Relaxed structures from a DFT study of these cases:
- Hf in place of one Si atom in the top plane of the Si-terminated IrSi(011) surface; axes b < a < c
- Hf in place of one Si atom 1.5 Å below the Si-terminated IrSi(011) surface; axes b < a < c
- Hf in place of one Si atom 2.7 Å below the Si-terminated IrSi(011) surface; axes b < a < c
- Hf in place of one Si atom 4.5 Å below the Si-terminated IrSi(011) surface; axes b < a < c

They can include metastable forms, forms that only their symmetry keeps from distorting, and reference structures, such as a clean host or a free molecule. Many lattices were held, and may come from another functional. Learned potentials proposed many of the starting structures, and made any amorphous part.

A slab (1 Hf, 32 Ir and 31 Si atoms), relaxed in rev-vdW-DF2 with the first 20 atoms held:
64
Lattice="9.0045 0 0 -2.1388 8.7468 0 0 0 24.1" pbc="T T F"
Si 1.628 0.965 5.5
Si 7.384 2.563 5.5
Si 5.061 5.339 5.5
Si 1.812 6.936 5.5
Ir 3.87 0.513 6.288
Ir 8.356 0.492 6.288
Ir 2.784 4.865 6.288
Ir 7.303 4.887 6.288
Ir 0.675 2.987 6.55
Ir 5.194 3.008 6.55
Ir -0.377 7.381 6.55
Ir 4.108 7.36 6.55
Si 6.166 0.937 7.338
Si 2.918 2.535 7.338
Si 0.594 5.311 7.338
Si 6.351 6.908 7.338
Si 2.835 0.018 8.418
Si 8.591 1.615 8.418
Si 6.268 4.391 8.418
Si 3.02 5.989 8.418
Ir 4.001 3.909 9.236
Ir -1.574 8.284 9.24
Ir 2.958 8.301 9.243
Ir -0.475 3.929 9.252
Ir 1.886 2.021 9.468
Ir 6.415 2.064 9.452
Ir 0.843 6.432 9.475
Ir 5.318 6.405 9.463
Si 4.151 1.592 10.214
Si 1.803 4.346 10.238
Si -1.433 5.965 10.24
Si 5.232 8.731 10.245
Si 0.734 0.697 11.343
Si 7.425 3.48 11.342
Si 4.182 5.098 11.328
Si 1.852 7.846 11.336
Ir 0.665 3.015 12.133
Ir 5.141 3.016 12.099
Ir -0.43 7.385 12.141
Ir 4.096 7.411 12.135
Ir 3.036 1.122 12.267
Ir 7.546 1.158 12.337
Ir 1.98 5.536 12.326
Ir 6.466 5.504 12.315
Si 5.265 0.713 13.145
Si 2.938 3.428 13.064
Si -0.28 5.058 13.148
Si 6.38 7.833 13.146
Si -0.419 2.514 14.304
Si 5.389 4.163 14.273
Si 3.017 6.905 14.278
Si -0.145 8.512 14.302
Ir 1.886 2.124 14.867
Ir 5.342 6.499 14.93
Ir 6.307 2.02 14.99
Ir 0.759 6.34 14.973
Ir 3.137 4.632 15.076
Ir 4.205 0.183 15.199
Ir 8.78 0.233 15.213
Ir 7.613 4.537 15.163
Si 4.093 2.565 15.81
Si -1.412 6.878 15.838
Si 4.329 8.485 15.812
Hf 0.879 4.059 16.341

A slab (1 Hf, 32 Ir and 31 Si atoms), relaxed in rev-vdW-DF2 with the first 20 atoms held:
64
Lattice="9.0045 0 0 -2.1388 8.7468 0 0 0 24.1" pbc="T T F"
Si 1.628 0.965 5.5
Si 7.384 2.563 5.5
Si 5.061 5.339 5.5
Si 1.812 6.936 5.5
Ir 3.87 0.513 6.288
Ir 8.356 0.492 6.288
Ir 2.784 4.865 6.288
Ir 7.303 4.887 6.288
Ir 0.675 2.987 6.55
Ir 5.194 3.008 6.55
Ir -0.377 7.381 6.55
Ir 4.108 7.36 6.55
Si 6.166 0.937 7.338
Si 2.918 2.535 7.338
Si 0.594 5.311 7.338
Si 6.351 6.908 7.338
Si 2.835 0.018 8.418
Si 8.591 1.615 8.418
Si 6.268 4.391 8.418
Si 3.02 5.989 8.418
Ir -0.466 3.929 9.221
Ir -1.574 8.285 9.224
Ir 2.958 8.316 9.207
Ir 4.002 3.942 9.296
Ir 6.425 2.073 9.438
Ir 0.847 6.445 9.394
Ir 1.906 2.055 9.477
Ir 5.306 6.421 9.48
Si 4.184 1.598 10.192
Si 7.558 5.907 10.16
Si 1.801 4.419 10.328
Si 5.216 8.73 10.29
Si 0.77 0.731 11.326
Si 1.96 7.803 11.34
Si 7.497 3.433 11.353
Si 4.217 5.085 11.413
Ir -0.418 7.341 11.832
Ir 5.212 2.994 12.126
Ir 3.069 1.167 12.23
Ir 0.72 3.02 12.15
Ir 6.546 5.483 12.303
Ir 4.119 7.368 12.325
Ir 7.622 1.099 12.391
Ir 2.022 5.509 12.54
Si -0.246 5.026 13.247
Si 6.519 7.784 13.183
Si 5.31 0.696 13.332
Si 3.05 3.405 13.259
Hf 0.415 8.131 14.155
Si -0.028 2.302 14.335
Si 5.774 3.979 14.308
Si 3.318 6.68 14.518
Ir 6.709 1.831 15.113
Ir 2.298 1.898 15.113
Ir 5.712 6.303 15.058
Ir 0.208 0.018 15.254
Ir 3.568 4.404 15.335
Ir -0.995 4.326 15.374
Ir 1.181 6.122 15.562
Ir 2.501 8.727 15.63
Si 4.795 8.317 15.904
Si 4.554 2.364 15.954
Si 1.259 3.791 16.001
Si -1.075 6.671 16.022

A slab (1 Hf, 32 Ir and 31 Si atoms), relaxed in rev-vdW-DF2 with the first 20 atoms held:
64
Lattice="9.0045 0 0 -2.1388 8.7468 0 0 0 24.1" pbc="T T F"
Si 1.628 0.965 5.5
Si 7.384 2.563 5.5
Si 5.061 5.339 5.5
Si 1.812 6.936 5.5
Ir 3.87 0.513 6.288
Ir 8.356 0.492 6.288
Ir 2.784 4.865 6.288
Ir 7.303 4.887 6.288
Ir 0.675 2.987 6.55
Ir 5.194 3.008 6.55
Ir -0.377 7.381 6.55
Ir 4.108 7.36 6.55
Si 6.166 0.937 7.338
Si 2.918 2.535 7.338
Si 0.594 5.311 7.338
Si 6.351 6.908 7.338
Si 2.835 0.018 8.418
Si 8.591 1.615 8.418
Si 6.268 4.391 8.418
Si 3.02 5.989 8.418
Ir -0.491 3.921 9.25
Ir 4.001 3.907 9.201
Ir -1.578 8.269 9.222
Ir 2.943 8.317 9.228
Ir 1.888 2.017 9.435
Ir 5.312 6.396 9.446
Ir 6.397 2.058 9.48
Ir 0.839 6.43 9.459
Si 1.827 4.328 10.203
Si 4.126 1.616 10.306
Si -1.452 5.953 10.293
Si 5.243 8.713 10.254
Si 0.827 0.642 11.336
Si 1.923 7.85 11.327
Si 7.415 3.42 11.352
Si 4.253 4.991 11.352
Ir 0.676 2.995 11.975
Ir -0.368 7.343 12.145
Ir 4.167 7.332 12.14
Ir 1.993 5.584 12.204
Ir 5.204 2.966 12.273
Ir 3.147 1.028 12.427
Ir 7.643 1.064 12.355
Ir 6.574 5.426 12.438
Si 5.398 0.605 13.235
Si -0.164 4.991 13.195
Si 6.459 7.744 13.234
Hf 2.862 3.492 13.503
Si -0.005 2.269 14.282
Si 3.347 6.577 14.348
Si 0.15 8.282 14.357
Si 5.685 3.946 14.45
Ir 6.667 1.774 15.06
Ir 1.113 6.097 15.073
Ir 5.641 6.247 15.187
Ir 0.075 0.005 15.323
Ir -1.032 4.29 15.278
Ir 2.379 8.674 15.309
Ir 2.201 1.804 15.423
Ir 3.564 4.405 15.745
Si -1.084 6.644 15.87
Si 4.632 8.251 15.888
Si 4.528 2.251 16.01
Si 1.182 3.86 16.047

A slab (1 Hf, 32 Ir and 31 Si atoms), relaxed in rev-vdW-DF2 with the first 20 atoms held:
64
Lattice="9.0045 0 0 -2.1388 8.7468 0 0 0 24.1" pbc="T T F"
Si 1.628 0.965 5.5
Si 7.384 2.563 5.5
Si 5.061 5.339 5.5
Si 1.812 6.936 5.5
Ir 3.87 0.513 6.288
Ir 8.356 0.492 6.288
Ir 2.784 4.865 6.288
Ir 7.303 4.887 6.288
Ir 0.675 2.987 6.55
Ir 5.194 3.008 6.55
Ir -0.377 7.381 6.55
Ir 4.108 7.36 6.55
Si 6.166 0.937 7.338
Si 2.918 2.535 7.338
Si 0.594 5.311 7.338
Si 6.351 6.908 7.338
Si 2.835 0.018 8.418
Si 8.591 1.615 8.418
Si 6.268 4.391 8.418
Si 3.02 5.989 8.418
Ir -1.631 8.274 9.019
Ir -0.503 3.927 9.228
Ir 4.006 3.926 9.243
Ir 2.907 8.298 9.278
Ir 1.857 2.096 9.385
Ir 6.395 2.03 9.459
Ir 0.808 6.436 9.494
Ir 5.328 6.399 9.461
Si 5.285 8.721 10.331
Si 4.101 1.562 10.433
Si 1.843 4.384 10.361
Si -1.422 5.924 10.367
Hf 1.278 0.305 11.302
Si 7.773 3.196 11.388
Si 4.542 4.809 11.407
Si 2.204 7.565 11.444
Ir 5.522 2.738 12.303
Ir 1.002 2.788 12.315
Ir 4.458 7.119 12.291
Ir 7.979 0.833 12.488
Ir 2.395 5.197 12.538
Ir 6.871 5.211 12.523
Ir 0.052 6.973 12.503
Ir 3.499 0.806 12.714
Si 5.756 0.408 13.34
Si 3.33 3.16 13.37
Si 0.08 4.715 13.383
Si 6.755 7.521 13.373
Si 0.091 2.125 14.484
Si 5.877 3.805 14.479
Si 3.502 6.509 14.468
Si 0.293 8.194 14.577
Ir 6.825 1.65 15.181
Ir 2.384 1.766 15.25
Ir 1.225 6.021 15.187
Ir 5.814 6.123 15.197
Ir -0.9 4.173 15.442
Ir 3.668 4.266 15.437
Ir 2.544 8.572 15.385
Ir -1.916 8.63 15.462
Si 4.653 2.175 16.017
Si 1.368 3.755 16.033
Si -0.954 6.522 16.04
Si 4.789 8.114 16.007
